Relaxed structures: amorphous As41Ge18S35.3Te5.7

A learned potential made each cell by melting and quenching, and set its density. DFT then relaxed only the atoms.

A cell of the glass (As32Ge14S28Te5), relaxed in r2SCAN-D3:
79
Lattice="13.0099 0 0 0 13.0099 0 0 0 13.0099" pbc="T T T"
S 9.383 0.799 0.388
As 2.747 3.778 0.437
Te 0.2 8.263 0.392
S 6.767 7.867 0.647
S 4.887 3.191 0.67
S 9.627 10.008 0.713
S 12.123 4.839 1.348
As 11.158 1.806 1.367
As 1.508 1.921 1.532
Ge 10.16 5.792 1.593
As 3.328 0.285 1.752
S 8.448 4.602 2.406
Te 1.678 11.347 2.42
S 11.219 0.12 3.051
S 10.121 7.435 3.106
Ge 8.56 6.132 4.043
As 5.921 0.268 4.127
Te 1.096 8.222 4.123
S 5.781 11.02 4.055
As 0.109 0.829 4.202
As 3.503 0.777 4.192
S 6.614 7.156 4.417
Te 12.13 10.085 4.476
Ge 9.891 1.563 4.636
As 7.917 10.575 4.576
S 3.313 5.648 4.656
As 2.658 11.49 4.859
S 11.916 2.356 5.405
As 1.355 4.757 5.445
S 9.16 4.871 5.768
As 0.394 11.947 5.86
As 0.072 6.816 6.007
As 7.161 8.687 6.026
S 10.035 12.689 6.274
As 6.408 0.638 6.541
S 9.318 8.297 6.6
As 4.288 5.812 6.706
As 8.001 11.8 6.787
As 3.645 8.253 7.022
Ge 9.069 6.275 7.519
As 4.502 12.325 7.469
S 1.61 1.465 7.654
As 2.154 5.01 7.825
S 9.574 2.952 8.048
As 1.465 7.412 7.995
Ge 10.65 0.907 8.193
S 7.107 5.94 8.5
Ge 3.431 1.06 8.866
S 10.802 6.111 8.912
As 11.334 3.889 9.02
S 12.648 11.612 9.049
As 5.759 11.011 9.128
Ge 0.002 0.893 9.347
As 4.553 8.841 9.269
As 4.381 3.147 9.827
Te 8.782 12.952 9.756
Ge 6.582 7.533 10.051
S 8.3 8.954 10.474
S 2.79 0.049 10.779
S 2.71 5.905 10.816
As 0.771 10.795 10.821
As 2.282 3.659 11.018
As 12.11 9.028 11.143
S 10.954 3.285 11.24
Ge 4.664 11.879 11.163
Ge 2.912 8.858 11.344
Ge 9.194 1.891 11.414
S 7.588 3.404 11.568
Ge 5.654 2.282 11.756
As 10.719 10.942 11.917
S 6.197 0.151 12.184
As 6.055 6.3 12.168
Ge 12.389 6.001 12.285
S 9.774 6.412 12.458
Ge 8.629 8.406 12.618
S 4.276 10.281 12.595
As 3.692 6.801 12.651
As 12.958 1.148 12.779
As 12.84 11.682 12.984

A cell of the glass (As34Ge15S29Te4), relaxed in r2SCAN-D3:
82
Lattice="13.1467 0 0 0 13.1467 0 0 0 13.1467" pbc="T T T"
As 10.08 0.382 0.193
S 3.301 7.909 0.397
As 5.468 3.347 0.496
As 9.073 3.836 0.523
S 5.417 12.444 0.788
S 2.164 0.893 0.877
Ge 6.639 1.162 0.916
Ge 10.103 9.564 1.037
Ge 3.036 2.984 1.142
Ge 7.642 6.933 1.095
S 8.001 8.993 1.776
As 9.989 2.079 2.02
S 9.245 5.58 1.954
Ge 3.682 12.9 2.079
S 0.32 7.126 2.206
S 5.938 6.286 2.407
Ge 4.329 7.808 2.401
S 12.931 3.472 2.633
As 2.79 10.69 2.719
Ge 11.499 8.08 2.794
As 7.866 1.383 3.047
S 4.874 9.877 3.048
As 8.414 12.154 3.024
As 1.934 3.871 3.204
S 4.407 0.957 3.815
S 12.098 9.923 4.016
S 3.425 6.733 4.167
Ge 1.251 7.185 4.218
Ge 2.44 1.86 4.533
S 11.984 0.004 4.727
As 12.025 3.875 4.666
As 11.112 6.248 4.831
Ge 0.713 9.365 5.241
As 2.418 11.118 5.315
As 7.959 11.859 5.304
S 7.1 4.593 5.413
Ge 1.002 13.106 5.387
As 7.318 6.77 5.847
As 0.105 5.691 5.855
As 9.654 10.31 6.149
S 3.009 3.009 6.36
As 9.011 0.61 6.502
As 8.972 3.983 6.673
As 11.064 12.365 6.652
As 9.626 6.416 6.864
S 3.559 8.495 7.307
S 12.967 8.788 7.275
S 0.819 0.51 7.565
As 4.382 6.38 7.792
As 6.466 10.225 7.76
As 2.905 1.347 7.92
As 5.99 12.707 7.933
S 6.548 6.967 8.063
S 7.556 3.598 8.426
Ge 1.692 8.606 8.486
As 8.836 10.475 8.48
Te 11.556 4.092 8.714
As 8.327 12.954 8.703
As 10.533 1.799 9.577
Te 1.649 2.752 9.72
S 1.543 6.729 9.706
S 1.788 10.437 9.717
As 3.753 6.588 10.246
As 5.569 9.892 10.182
Te 4.87 12.431 10.272
As 8.564 3.143 10.37
S 11.782 11.902 10.377
As 10.05 5.142 10.574
As 12.87 9.942 10.641
Ge 8.533 8.141 10.904
Ge 3.363 4.195 11.008
Ge 0.382 13.043 11.379
S 5.124 2.885 11.469
S 7.374 10.105 11.475
As 11.535 1.816 11.87
S 7.271 6.483 12.13
S 10.409 8.427 12.269
S 8.043 0.526 12.39
As 11.262 4.227 12.548
S 2.101 4.443 12.858
As 3.1 10.074 13.053
Te 0.488 10.55 13.129

A cell of the glass (As32Ge14S28Te5), relaxed in r2SCAN-D3:
79
Lattice="13.0099 0 0 0 13.0099 0 0 0 13.0099" pbc="T T T"
Ge 9.641 3.149 0.219
Te 12.136 3.714 0.304
S 8.525 5.059 0.38
S 5.632 6.683 0.383
Ge 6.346 4.586 0.696
S 2.598 4.743 0.69
As 11.988 8.904 1.083
S 2.825 8.683 1.223
As 4.687 10.016 1.35
Te 2.904 12.021 1.347
Ge 3.655 6.567 1.404
As 4.19 1.288 1.609
S 9.133 1.506 1.659
As 9.751 8.975 2.167
Ge 2.281 3.019 2.406
As 0.136 7.171 2.365
S 6.275 3.87 2.822
As 11.295 5.595 3.003
S 10.105 10.94 3.191
Ge 4.149 4.168 3.614
S 3.802 6.407 3.602
As 4.805 10.104 3.905
S 0.415 12.213 3.865
S 6.509 11.645 4.052
As 10.203 7.535 4.152
Ge 11.966 10.616 4.431
As 12.536 8.215 4.522
As 6.332 8.15 4.568
As 12.711 4.404 4.774
As 5.478 0.543 4.955
As 11.274 2.378 5.02
As 7.769 1.75 5.133
Ge 0.074 0.763 5.439
S 2.093 1.722 5.784
As 7.049 4.016 6.04
Te 7.795 9.797 6.025
Te 4.481 3.708 6.164
As 4.783 7.252 6.309
As 9.897 5.681 6.575
As 1.517 6.624 6.556
S 11.47 10.703 6.648
S 8.591 0.807 7.007
As 12.392 5.326 7.023
S 5.059 12.707 6.989
As 3.916 9.436 7.075
Ge 10.426 2.133 7.403
Ge 12.653 12.429 7.395
Ge 3.011 0.554 7.48
Te 8.827 7.828 7.838
As 1.721 8.64 7.965
S 1.712 11.868 8.138
Ge 6.307 7.06 8.247
As 7.269 3.469 8.46
As 9.641 4.21 8.582
As 2.573 6.518 8.791
As 11.233 0.405 9.125
S 8.818 11.247 9.126
S 3.535 1.851 9.211
As 5.157 9.081 9.251
S 6.237 5.231 9.485
As 0.446 6.12 9.914
Ge 6.781 10.745 10.025
S 12.993 1.121 10.324
S 1.265 4.094 10.393
S 11.35 9.2 10.531
As 6.247 0.089 10.604
As 12.254 3.211 10.708
As 3.796 0.269 10.862
S 4.06 9.073 11.029
Ge 9.555 10.374 11.036
S 9.162 2.03 11.321
S 7.649 9.417 11.662
S 0.717 7.33 11.798
S 5.854 3.144 12.072
As 11.507 7.52 12.103
As 3.759 2.263 12.39
S 10.374 11.811 12.547
Ge 8.804 0.36 12.785
S 6.701 12.679 12.772

A cell of the glass (As32Ge14S27Te4), relaxed in r2SCAN-D3:
77
Lattice="12.8784 0 0 0 12.8784 0 0 0 12.8784" pbc="T T T"
As 11.609 10.608 0.464
S 1.059 0.695 0.583
S 4.704 10.832 0.779
S 4.259 1.667 1.161
As 5.809 0.172 1.306
As 0.822 11.437 1.444
As 12.177 4.883 1.604
S 6.569 7.183 1.565
S 10.122 7.909 1.645
Ge 9.834 5.682 1.659
Ge 8.075 8.849 1.679
As 3.048 7.96 2.371
As 0.628 8.372 2.741
Te 11.646 2.721 2.928
Te 2.739 5.429 2.971
S 7.788 10.277 3.267
S 12.717 12.14 3.343
S 8.719 5.067 3.534
As 0.236 6.04 3.572
Ge 5.535 9.311 4.042
S 3.399 11.883 4.074
S 2.227 2.414 4.168
As 9.797 3.443 4.617
S 5.882 1.521 4.675
Ge 1.347 11.317 4.775
S 6.525 7.365 4.967
Ge 3.739 0.998 5.076
As 0.88 8.929 5.143
As 11.345 9.573 5.102
As 7.882 11.529 5.958
As 11.361 4.704 6.169
Ge 1.732 2.994 6.282
S 4.982 10.029 6.342
As 9.792 0.168 6.482
As 10.041 7.936 6.451
As 6.767 2 6.703
S 12.41 2.757 6.739
As 4.554 4.945 6.661
Ge 11.568 11.41 6.71
S 0.784 12.253 6.711
S 2.297 5.052 6.93
Ge 6.117 8.24 6.928
As 3.158 1.337 7.434
S 8.028 5.64 7.432
As 8.389 9.538 7.388
As 6.754 12.65 7.879
As 4.93 2.886 8.093
As 9.995 4.848 8.29
As 4.946 6.673 8.508
S 0.093 7.068 8.535
As 9.04 0.183 8.815
As 10.733 7.221 8.798
S 11.535 10.603 8.81
As 6.821 5.305 9.344
As 9.406 10.694 9.421
As 1.404 2.68 9.654
S 0.449 0.655 9.842
As 12.255 4.035 10.042
As 0.965 5.991 10.314
S 5.159 10.227 10.253
S 1.7 10.618 10.922
As 7.995 6.802 11.009
Ge 12.608 9.398 11.304
S 2.393 2.994 11.636
Ge 3.46 9.646 11.743
Ge 12.364 0.939 11.816
S 11.466 2.976 11.877
S 6.628 0.238 12.032
Ge 6.279 10.915 12.047
Ge 3.17 0.829 12.081
Te 4.308 5.616 12.114
As 5.989 7.584 12.299
Te 8.576 4.71 12.422
As 0.335 7.168 12.389
S 10.726 12.452 12.363
S 8.179 9.839 12.502
Ge 2.676 7.484 12.875

A cell of the glass (As32Ge14S28Te5), relaxed in r2SCAN-D3:
79
Lattice="13.0099 0 0 0 13.0099 0 0 0 13.0099" pbc="T T T"
S 8.462 4.338 0.005
Ge 1.678 7.96 0.011
S 9.68 0.897 0.144
Ge 7.395 10.003 0.363
Ge 12.534 11.608 0.395
S 4.789 3.471 0.606
S 0.559 0.334 1.343
S 10.955 10.625 1.592
Ge 9.515 12.404 1.694
As 8.617 8.434 1.835
S 7.359 11.768 1.811
S 1.53 8.224 2.281
As 5.248 7.576 2.445
As 3.018 6.53 2.674
As 8.491 6.111 2.791
As 10.91 2.247 2.917
As 3.649 11.004 2.88
As 2.087 12.963 2.997
S 1.15 3.659 3.412
As 6.154 5.522 3.509
S 10.05 0.305 3.677
As 8.082 9.468 3.974
As 0.009 1.911 4.262
Te 9.588 3.851 4.529
As 5.675 8.866 4.492
As 5.232 12.191 4.469
As 4.028 1.354 4.783
S 12.15 6.482 4.782
As 2.496 9.989 4.82
S 2.906 6.346 4.93
As 0.897 11.941 4.875
Ge 0.991 5.211 5.005
As 8.783 7.266 4.991
As 7.909 2.004 5.263
As 6.393 6.77 5.66
As 2.472 0.132 6.416
As 4.035 11.161 6.389
S 12.724 2.332 6.471
S 6.703 3.545 6.499
Te 11.879 9.59 6.672
Ge 5.166 1.972 6.843
As 11.428 5.745 6.831
S 9.353 1.421 6.867
As 0.436 4.313 7.202
S 8.424 10.892 7.627
S 3.423 2.773 8.009
Ge 8.188 0.054 8.161
S 5.965 0.29 8.175
As 12.346 7.594 8.295
As 10.38 10.427 8.718
S 4.167 6.057 8.984
As 10.028 7.98 9.026
As 1.779 11.66 9.131
S 6.723 8.676 9.336
S 7.62 5.241 9.451
Ge 4.285 3.92 9.687
Te 3.177 9.546 9.738
S 9.304 0.572 9.963
As 6.629 3.281 10.129
Te 11.043 3.705 10.133
Ge 5.94 6.787 10.066
S 0.924 1.892 10.212
As 5.594 10.407 10.421
Ge 12.952 10.357 10.445
As 0.175 5.125 10.724
As 1.905 0.062 11.185
Ge 9.297 5.338 11.176
S 4.034 0.925 11.407
S 11.929 12.253 11.407
As 9.937 7.69 11.516
S 8.594 10.686 11.648
Ge 7.923 13.008 11.77
Ge 3.389 3.031 11.855
As 0.876 3.106 12.128
S 5.755 6.551 12.241
Ge 6.338 4.361 12.322
S 5.267 9.778 12.553
S 1.158 10.194 12.603
Te 12.091 6.622 12.654

A cell of the glass (As32Ge14S27Te4), relaxed in r2SCAN-D3:
77
Lattice="12.8784 0 0 0 12.8784 0 0 0 12.8784" pbc="T T T"
S 1.39 9.03 0.311
S 4.488 2.886 0.531
As 6.695 3.134 0.934
S 8.55 6.173 1.014
S 10.619 9.39 1.068
Ge 12.673 10.305 1.15
As 6.821 0.7 1.359
As 12.076 5.087 1.494
As 2.93 0.155 1.65
S 3.075 5.917 1.692
Ge 2.646 8.437 2.244
As 1.24 1.815 2.329
As 7.56 10.349 2.609
Ge 9.936 5.701 2.731
As 12.101 0.469 2.786
Ge 1.233 5.592 2.933
As 6.852 7.95 2.917
S 8.348 0.696 3.054
As 9.968 10.011 3.134
S 2.415 11.384 3.123
As 6.578 4.215 3.223
As 0.199 11.127 3.429
S 0.747 7.641 3.548
Ge 9.212 7.767 3.901
As 8.923 3.9 4.071
S 5.506 2.675 4.464
S 5.562 8.806 4.643
Ge 6.94 0.991 4.841
As 1.575 1.891 4.779
As 2.327 4.28 4.793
As 11.993 1.646 4.927
As 7.054 10.48 5.051
S 5.53 12.168 5.055
S 11.213 4.432 6.246
As 9.034 5.058 6.337
As 9.192 7.563 6.304
As 11.606 8.106 6.438
S 2.163 8.943 6.457
As 12.731 12.351 6.469
Te 5.543 6.604 6.666
Te 8.519 1.575 6.822
As 1.811 5.187 7.041
S 10.767 11.347 7.056
Ge 12.292 5.955 7.455
Ge 3.156 7.297 7.528
Ge 1.232 10.494 7.85
S 3.518 1.807 8.008
S 0.045 0.804 8.328
Te 5.556 4.368 8.328
As 10.957 9.468 8.418
As 8.084 12.749 8.762
As 3.087 3.821 8.869
S 2.995 11.384 8.95
Ge 2.099 0.509 9.164
S 6.254 9.22 9.449
S 12.848 9.616 9.535
S 11.581 5.79 9.579
S 2.893 7.483 9.754
As 10.138 0.521 10.05
S 9.855 2.705 9.964
As 6.874 1.282 10.467
Ge 4.877 8.009 10.757
S 5.194 12.745 10.861
Ge 6.116 10.729 11.115
S 1.941 1.306 11.25
As 0.214 5.147 11.181
As 9.569 5.844 11.9
S 8.197 11.052 11.874
Te 5.81 5.969 11.982
As 8.429 0.414 12.215
Ge 9.802 3.326 12.211
S 4.636 9.612 12.343
As 1.963 12.152 12.329
Ge 3.477 4.724 12.407
As 11.816 6.766 12.545
As 12.267 3.259 12.68
S 12.599 12.098 12.659
